Relaxed structures from a DFT study of interstitial Fe at the 90° Shockley partial in Si (Fd-3m)

They can include metastable forms and reference structures, such as a clean host or a free molecule. Learned potentials proposed many of the starting structures, and made any amorphous part.

The defect in the dipole's cell (FeSi576, net moment 2 μB), relaxed in r2SCAN:
577
Lattice="18.8433 -18.9121 -0.0004 21.0148 18.9121 -0.0003 0 0 15.3992" pbc="T T T"
Si 16.473 -12.979 0.029
Si 23.086 -12.995 0.042
Si 18.685 -12.196 0.03
Si 25.258 -12.161 0.039
Si 11.937 -9.835 0.019
Si 7.472 -6.649 0.04
Si 9.702 -5.781 0.039
Si 30.759 3.408 0.018
Si 30.735 5.819 0.019
Si 32.966 6.681 0.028
Si 26.263 9.045 0.002
Si 28.496 9.866 0.019
Si 15.167 12.17 0.009
Si 21.75 12.207 0.027
Si 17.343 12.996 0.018
Si 23.966 12.994 0.039
Si 21.009 -16.155 0.086
Si 16.581 -15.338 0.059
Si 9.691 -3.367 0.063
Si 31.808 -2.913 0.062
Si 5.061 -2.75 0.097
Si 37.995 -0.391 0.119
Si 35.767 0.421 0.132
Si 35.391 2.774 0.055
Si 8.649 2.897 0.127
Si 4.342 3.564 0.094
Si 17.25 15.347 0.053
Si 23.865 15.355 0.076
Si 19.426 16.157 0.065
Si 4.731 -0.394 0.248
Si 2.472 0.399 0.168
Si 31.429 -0.624 0.369
Si 9.087 0.618 0.531
Si 29.244 -0.594 1.378
Si 11.356 0.629 1.428
Si 15.74 -0.391 1.7
Si 26.435 -3.561 1.846
Si 13.145 -3.467 1.825
Si 19.902 -3.539 1.848
Si 28.655 -2.844 1.794
Si 15.444 -2.736 1.827
Si 18.001 0.397 1.774
Si 18.292 2.745 1.828
Si 11.777 2.91 1.787
Si 20.533 3.546 1.848
Si 13.992 3.6 1.808
Si 14.054 5.939 1.846
Si 15.344 -12.189 1.948
Si 15.306 -9.821 1.92
Si 21.95 -9.845 1.922
Si 28.522 -9.797 1.871
Si 10.822 -9.009 1.945
Si 17.535 -9.046 1.915
Si 24.147 -9.037 1.915
Si 30.727 -6.763 1.867
Si 17.561 -6.684 1.879
Si 24.167 -6.692 1.884
Si 32.918 -5.983 1.942
Si 19.794 -5.9 1.879
Si 26.374 -5.907 1.865
Si 13.085 -5.845 1.876
Si 22.145 -2.746 1.854
Si 22.528 -0.406 1.859
Si 24.872 0.354 1.887
Si 25.055 2.717 1.89
Si 27.359 3.448 1.855
Si 27.376 5.842 1.895
Si 20.638 5.906 1.876
Si 16.259 6.708 1.868
Si 22.874 6.69 1.89
Si 29.62 6.657 1.937
Si 9.689 6.799 1.864
Si 16.278 9.053 1.901
Si 22.902 9.056 1.917
Si 29.616 9.053 1.941
Si 11.899 9.828 1.869
Si 25.134 9.84 1.927
Si 18.476 9.853 1.912
Si 18.436 12.207 1.945
Si 17.702 -16.141 1.999
Si 19.899 -15.35 2.004
Si 13.123 -12.982 1.954
Si 19.792 -12.994 1.963
Si 21.989 -12.2 1.961
Si 10.827 -6.609 1.952
Si 6.315 -5.885 1.972
Si 32.869 -3.655 1.987
Si 6.24 -3.514 2.01
Si 35.001 -2.763 1.981
Si 8.461 -2.648 2.024
Si 32.023 2.722 1.952
Si 5.44 2.767 2.03
Si 34.233 3.562 1.969
Si 7.569 3.659 2.039
Si 7.511 5.99 1.97
Si 25.105 12.213 1.958
Si 20.635 13.001 1.957
Si 20.528 15.358 1.995
Si 22.727 16.149 2.009
Si 1.407 -0.402 2.091
Si 34.758 -0.399 2.07
Si 32.555 0.396 2.117
Si 39.013 0.409 2.072
Si 5.801 0.419 2.198
Si 8.082 -0.311 2.388
Si 12.372 -0.302 3.422
Si 29.274 0.429 3.515
Si 14.666 0.409 3.6
Si 29.636 -3.684 3.743
Si 12.021 -2.643 3.742
Si 19.079 -0.4 3.7
Si 21.336 0.403 3.719
Si 28.64 2.714 3.734
Si 15 2.752 3.724
Si 10.775 3.758 3.737
Si 18.631 -9.852 3.847
Si 25.229 -9.824 3.845
Si 20.842 -9.072 3.843
Si 14.19 -9.02 3.842
Si 27.426 -9.044 3.798
Si 20.856 -6.722 3.811
Si 27.425 -6.722 3.79
Si 14.205 -6.647 3.806
Si 29.634 -6.002 3.782
Si 16.456 -5.891 3.799
Si 23.065 -5.945 3.811
Si 23.129 -3.608 3.79
Si 16.549 -3.531 3.758
Si 25.342 -2.892 3.803
Si 18.809 -2.749 3.765
Si 21.624 2.753 3.768
Si 17.224 3.541 3.753
Si 23.893 3.532 3.778
Si 17.327 5.898 3.788
Si 23.986 5.898 3.808
Si 10.782 6.063 3.776
Si 12.998 6.746 3.774
Si 19.543 6.697 3.802
Si 26.242 6.662 3.809
Si 26.263 9.048 3.845
Si 12.997 9.068 3.792
Si 19.571 9.056 3.833
Si 15.194 9.843 3.831
Si 21.788 9.845 3.844
Si 21.011 -16.153 3.939
Si 16.564 -15.348 3.917
Si 16.46 -12.989 3.883
Si 23.087 -12.994 3.893
Si 18.673 -12.209 3.883
Si 25.26 -12.159 3.889
Si 11.957 -9.802 3.869
Si 7.473 -6.652 3.892
Si 9.704 -5.783 3.89
Si 9.692 -3.368 3.913
Si 31.764 -2.819 3.876
Si 5.063 -2.75 3.948
Si 35.368 2.768 3.92
Si 30.861 3.535 3.865
Si 4.344 3.566 3.945
Si 30.79 5.904 3.866
Si 33.006 6.73 3.878
Si 28.497 9.862 3.87
Si 15.157 12.178 3.871
Si 21.752 12.207 3.877
Si 17.334 13.003 3.874
Si 23.967 12.994 3.887
Si 17.233 15.356 3.913
Si 23.867 15.354 3.927
Si 19.412 16.161 3.927
Si 25.645 -0.592 3.958
Si 31.469 -0.464 3.983
Si 37.942 -0.392 4.009
Si 2.48 0.401 4.023
Si 35.682 0.407 4.048
Si 8.65 2.896 3.977
Si 4.737 -0.394 4.099
Si 9.089 0.618 4.38
Si 27.808 -0.594 4.992
Si 11.359 0.629 5.277
Si 28.601 -2.813 5.626
Si 15.741 -0.393 5.55
Si 18.004 0.395 5.622
Si 11.779 2.911 5.636
Si 27.332 3.423 5.648
Si 28.518 -9.799 5.72
Si 30.718 -6.774 5.706
Si 17.549 -6.694 5.732
Si 24.142 -6.725 5.74
Si 26.352 -5.985 5.731
Si 19.777 -5.912 5.731
Si 13.083 -5.848 5.728
Si 26.421 -3.665 5.716
Si 19.87 -3.554 5.703
Si 13.145 -3.469 5.676
Si 22.098 -2.759 5.708
Si 15.444 -2.738 5.677
Si 22.293 -0.402 5.685
Si 24.503 0.395 5.719
Si 18.29 2.744 5.675
Si 24.991 2.718 5.69
Si 20.53 3.545 5.692
Si 13.993 3.599 5.657
Si 27.361 5.825 5.712
Si 14.054 5.938 5.694
Si 20.638 5.905 5.723
Si 16.261 6.706 5.717
Si 22.873 6.691 5.734
Si 9.688 6.797 5.713
Si 16.278 9.051 5.749
Si 11.897 9.819 5.713
Si 13.108 -12.99 5.813
Si 19.786 -13.001 5.815
Si 15.332 -12.198 5.805
Si 21.983 -12.211 5.813
Si 21.938 -9.86 5.774
Si 15.298 -9.829 5.773
Si 17.527 -9.055 5.768
Si 24.134 -9.062 5.769
Si 10.818 -9.016 5.798
Si 10.825 -6.613 5.804
Si 6.316 -5.886 5.822
Si 32.886 -5.942 5.783
Si 32.805 -3.599 5.826
Si 34.957 -2.764 5.841
Si 31.986 2.727 5.823
Si 34.21 3.553 5.839
Si 7.51 5.989 5.82
Si 29.61 6.64 5.786
Si 29.611 9.042 5.797
Si 22.902 9.056 5.764
Si 25.134 9.84 5.772
Si 18.476 9.854 5.76
Si 18.435 12.209 5.794
Si 25.106 12.212 5.807
Si 20.635 12.999 5.806
Si 20.529 15.355 5.844
Si 17.697 -16.144 5.851
Si 19.894 -15.355 5.856
Si 6.242 -3.514 5.86
Si 8.463 -2.648 5.874
Si 1.409 -0.404 5.939
Si 39.016 0.408 5.924
Si 5.441 2.766 5.881
Si 7.57 3.657 5.889
Si 22.727 16.148 5.857
Fe 29.924 -0.505 5.958
Si 34.534 -0.427 5.953
Si 5.805 0.419 6.049
Si 32.241 0.383 6.02
Si 8.085 -0.311 6.239
Si 12.375 -0.302 7.273
Si 27.884 0.333 7.315
Si 14.668 0.409 7.452
Si 29.61 -6.039 7.613
Si 29.59 -3.728 7.584
Si 23.174 -3.552 7.629
Si 16.535 -3.541 7.614
Si 18.792 -2.757 7.624
Si 25.39 -2.764 7.608
Si 12.022 -2.643 7.593
Si 19.035 -0.403 7.577
Si 25.621 -0.402 7.584
Si 21.269 0.408 7.613
Si 28.388 2.65 7.609
Si 15.001 2.752 7.575
Si 21.611 2.754 7.618
Si 17.225 3.539 7.603
Si 23.885 3.535 7.619
Si 10.779 3.759 7.587
Si 17.328 5.896 7.637
Si 10.783 6.063 7.626
Si 13.001 6.746 7.623
Si 26.241 6.655 7.646
Si 12.998 9.067 7.638
Si 16.459 -12.991 7.735
Si 23.083 -13.002 7.744
Si 18.673 -12.207 7.734
Si 25.255 -12.171 7.741
Si 11.929 -9.844 7.722
Si 18.634 -9.848 7.698
Si 25.22 -9.841 7.698
Si 20.847 -9.06 7.694
Si 27.419 -9.077 7.657
Si 14.167 -9.046 7.694
Si 27.41 -6.765 7.653
Si 7.473 -6.654 7.742
Si 14.191 -6.666 7.658
Si 20.868 -6.703 7.661
Si 16.443 -5.904 7.653
Si 23.08 -5.907 7.658
Si 9.703 -5.784 7.741
Si 30.725 3.39 7.725
Si 30.717 5.804 7.724
Si 23.981 5.899 7.654
Si 19.544 6.696 7.651
Si 32.95 6.67 7.732
Si 26.262 9.042 7.688
Si 19.572 9.055 7.68
Si 21.788 9.844 7.693
Si 15.191 9.851 7.67
Si 28.495 9.86 7.721
Si 15.15 12.19 7.7
Si 21.752 12.205 7.725
Si 17.33 13.005 7.719
Si 23.967 12.993 7.735
Si 21.008 -16.158 7.788
Si 16.558 -15.351 7.769
Si 9.693 -3.369 7.764
Si 31.722 -2.87 7.782
Si 5.064 -2.751 7.796
Si 37.908 -0.397 7.829
Si 35.361 2.763 7.771
Si 8.653 2.896 7.827
Si 4.341 3.56 7.795
Si 17.226 15.358 7.759
Si 23.868 15.353 7.775
Si 19.405 16.16 7.768
Si 4.737 -0.396 7.948
Si 2.479 0.397 7.872
Si 35.629 0.395 7.856
Si 31.088 -0.619 8.093
Si 9.095 0.618 8.231
Si 11.364 0.63 9.129
Si 28.91 -0.653 9.174
Si 15.727 -0.393 9.413
Si 30.72 -6.775 9.546
Si 26.38 -3.623 9.54
Si 13.141 -3.471 9.528
Si 28.579 -2.93 9.503
Si 15.439 -2.74 9.533
Si 22.36 -0.395 9.521
Si 17.982 0.398 9.495
Si 24.602 0.404 9.522
Si 18.288 2.745 9.529
Si 11.781 2.912 9.487
Si 20.528 3.547 9.547
Si 27.266 3.487 9.536
Si 13.996 3.599 9.509
Si 14.056 5.939 9.544
Si 21.939 -9.858 9.623
Si 15.292 -9.838 9.622
Si 28.522 -9.81 9.577
Si 17.523 -9.057 9.617
Si 24.133 -9.057 9.617
Si 10.813 -9.021 9.649
Si 17.55 -6.695 9.582
Si 24.142 -6.718 9.586
Si 26.341 -5.954 9.565
Si 32.901 -5.972 9.635
Si 13.079 -5.852 9.579
Si 19.781 -5.908 9.582
Si 19.883 -3.549 9.55
Si 22.116 -2.747 9.552
Si 24.965 2.745 9.554
Si 20.636 5.906 9.574
Si 27.338 5.864 9.582
Si 29.596 6.632 9.642
Si 16.262 6.706 9.564
Si 22.872 6.691 9.584
Si 9.69 6.789 9.567
Si 29.609 9.036 9.647
Si 16.278 9.053 9.591
Si 22.902 9.055 9.614
Si 11.898 9.818 9.559
Si 25.134 9.837 9.619
Si 18.477 9.851 9.609
Si 18.434 12.206 9.639
Si 17.696 -16.147 9.698
Si 19.893 -15.356 9.704
Si 13.092 -13.014 9.66
Si 19.786 -13.001 9.664
Si 15.319 -12.209 9.653
Si 21.982 -12.209 9.662
Si 10.823 -6.617 9.655
Si 6.316 -5.887 9.671
Si 32.836 -3.64 9.681
Si 6.243 -3.515 9.709
Si 34.967 -2.753 9.688
Si 8.463 -2.649 9.723
Si 31.949 2.675 9.673
Si 5.442 2.764 9.729
Si 34.177 3.526 9.682
Si 7.571 3.656 9.739
Si 7.511 5.986 9.671
Si 25.107 12.21 9.653
Si 20.634 12.997 9.653
Si 20.527 15.355 9.687
Si 22.725 16.145 9.703
Si 1.395 -0.407 9.778
Si 34.558 -0.409 9.802
Si 38.993 0.402 9.752
Si 32.25 0.318 9.898
Si 5.81 0.418 9.896
Si 8.088 -0.312 10.087
Si 12.373 -0.302 11.13
Si 27.969 0.309 11.165
Si 14.667 0.41 11.316
Si 29.636 -3.753 11.432
Si 12.02 -2.643 11.445
Si 19.069 -0.4 11.425
Si 25.705 -0.407 11.398
Si 28.39 2.648 11.442
Si 15.003 2.754 11.429
Si 10.777 3.756 11.438
Si 18.636 -9.845 11.546
Si 25.224 -9.833 11.545
Si 20.85 -9.055 11.543
Si 27.42 -9.057 11.501
Si 14.168 -9.046 11.543
Si 14.193 -6.665 11.508
Si 20.875 -6.697 11.51
Si 27.416 -6.738 11.488
Si 29.633 -6.055 11.471
Si 16.447 -5.901 11.502
Si 23.087 -5.897 11.506
Si 16.544 -3.538 11.463
Si 23.183 -3.541 11.48
Si 18.805 -2.752 11.472
Si 25.401 -2.755 11.463
Si 21.32 0.406 11.455
Si 21.611 2.756 11.475
Si 17.229 3.54 11.46
Si 23.873 3.546 11.485
Si 17.329 5.898 11.489
Si 23.975 5.908 11.512
Si 10.783 6.06 11.48
Si 12.999 6.747 11.473
Si 19.548 6.692 11.506
Si 26.228 6.679 11.512
Si 12.998 9.069 11.487
Si 19.573 9.052 11.532
Si 26.256 9.057 11.547
Si 15.197 9.835 11.521
Si 21.791 9.839 11.546
Si 21.013 -16.156 11.634
Si 16.558 -15.349 11.613
Si 16.459 -12.989 11.581
Si 23.086 -12.997 11.592
Si 18.673 -12.205 11.581
Si 25.258 -12.165 11.589
Si 11.929 -9.846 11.571
Si 7.472 -6.653 11.592
Si 9.702 -5.784 11.591
Si 9.691 -3.369 11.614
Si 31.764 -2.883 11.621
Si 5.063 -2.751 11.643
Si 35.36 2.76 11.613
Si 30.727 3.379 11.577
Si 4.345 3.563 11.643
Si 30.719 5.797 11.574
Si 32.951 6.667 11.58
Si 28.494 9.862 11.571
Si 15.162 12.168 11.551
Si 21.753 12.201 11.574
Si 17.335 13.002 11.567
Si 23.968 12.988 11.584
Si 23.869 15.35 11.621
Si 17.235 15.356 11.602
Si 19.413 16.158 11.616
Si 37.927 -0.396 11.681
Si 2.483 0.399 11.705
Si 35.66 0.398 11.706
Si 8.65 2.896 11.677
Si 4.738 -0.396 11.789
Si 31.306 -0.598 11.946
Si 9.088 0.618 12.082
Si 29.068 -0.613 12.97
Si 11.354 0.63 12.98
Si 28.648 -2.893 13.338
Si 15.753 -0.393 13.266
Si 11.779 2.91 13.338
Si 28.519 -9.799 13.423
Si 30.73 -6.782 13.408
Si 17.557 -6.69 13.431
Si 24.163 -6.698 13.432
Si 19.789 -5.901 13.431
Si 26.368 -5.929 13.412
Si 13.083 -5.849 13.427
Si 26.435 -3.591 13.383
Si 13.145 -3.469 13.377
Si 19.894 -3.542 13.401
Si 15.446 -2.737 13.381
Si 22.13 -2.739 13.403
Si 22.419 -0.391 13.371
Si 18.023 0.394 13.352
Si 24.68 0.4 13.36
Si 18.298 2.744 13.386
Si 24.987 2.746 13.403
Si 20.541 3.539 13.413
Si 27.285 3.488 13.379
Si 13.992 3.603 13.359
Si 14.053 5.943 13.395
Si 20.641 5.901 13.433
Si 27.346 5.866 13.429
Si 16.261 6.706 13.416
Si 9.687 6.797 13.415
Si 16.28 9.05 13.445
Si 11.901 9.814 13.415
Si 17.707 -16.141 13.54
Si 19.902 -15.349 13.549
Si 13.101 -13.008 13.507
Si 19.793 -12.994 13.51
Si 15.327 -12.203 13.501
Si 21.99 -12.2 13.51
Si 15.297 -9.833 13.471
Si 21.949 -9.847 13.471
Si 17.528 -9.052 13.466
Si 10.816 -9.018 13.496
Si 24.144 -9.041 13.465
Si 10.825 -6.614 13.503
Si 32.915 -5.989 13.482
Si 6.313 -5.885 13.521
Si 32.863 -3.662 13.521
Si 34.99 -2.762 13.538
Si 31.975 2.669 13.524
Si 34.195 3.533 13.527
Si 7.51 5.988 13.52
Si 29.603 6.639 13.489
Si 22.878 6.683 13.451
Si 29.612 9.042 13.494
Si 22.902 9.05 13.473
Si 25.133 9.839 13.481
Si 18.478 9.851 13.458
Si 18.439 12.205 13.487
Si 25.104 12.212 13.51
Si 20.638 12.996 13.501
Si 20.534 15.353 13.535
Si 6.238 -3.513 13.559
Si 8.459 -2.648 13.573
Si 1.42 -0.404 13.619
Si 39.035 0.411 13.587
Si 5.44 2.765 13.579
Si 7.569 3.657 13.589
Si 22.731 16.146 13.551
Si 34.637 -0.41 13.668
Si 5.798 0.418 13.746
Si 32.362 0.323 13.789
Si 8.079 -0.311 13.938
Si 12.37 -0.302 14.973
Si 28.105 0.332 14.99
Si 25.818 -0.406 15.241
Si 14.662 0.411 15.152
Si 27.422 -6.726 15.341
Si 29.638 -6.037 15.324
Si 16.452 -5.897 15.35
Si 29.652 -3.729 15.292
Si 16.55 -3.534 15.312
Si 23.207 -3.532 15.325
Si 18.813 -2.75 15.322
Si 25.432 -2.743 15.304
Si 12.02 -2.642 15.292
Si 19.12 -0.402 15.286
Si 21.402 0.391 15.33
Si 21.642 2.746 15.338
Si 28.434 2.671 15.281
Si 15 2.754 15.275
Si 17.224 3.543 15.306
Si 10.775 3.759 15.287
Si 17.326 5.9 15.339
Si 10.782 6.064 15.327
Si 12.998 6.749 15.326
Si 12.998 9.071 15.345
Si 18.645 -9.837 15.395
Si 25.227 -9.828 15.394
Si 14.175 -9.038 15.391
Si 20.859 -9.047 15.391
Si 27.422 -9.047 15.351
Si 14.198 -6.659 15.356
Si 20.886 -6.689 15.358
Si 23.101 -5.888 15.354
Si 23.917 3.512 15.36
Si 23.993 5.885 15.375
Si 19.543 6.698 15.354
Si 26.247 6.658 15.374
Si 19.571 9.057 15.383
Si 15.198 9.837 15.375
Si 21.787 9.846 15.396
